Relaxed crystal structures

Zr2SiSb3 (P-4m2), relaxed in r2SCAN:
{"group": "P-4m2", "cell": {"a": 3.912, "c": 8.7}, "sites": [["Zr", "2g", 0, 0.5, 0.2538], ["Si", "1a", 0, 0, 0], ["Sb", "1b", 0.5, 0.5, 0], ["Sb", "2g", 0, 0.5, 0.6129]]}

Zr2SiSb3 (P21/m), relaxed in r2SCAN:
{"group": "P2_1/m", "cell": {"a": 7.176, "b": 3.89, "c": 9.661, "beta": 89.25}, "sites": [["Zr", "2e", 0.2504, 0.25, 0.1544], ["Zr", "2e", 0.7624, 0.25, 0.3271], ["Si", "2e", 0.8958, 0.25, 0.0361], ["Sb", "2e", 0.3654, 0.25, 0.4526], ["Sb", "2e", 0.9309, 0.25, 0.6551], ["Sb", "2e", 0.409, 0.25, 0.8656]]}
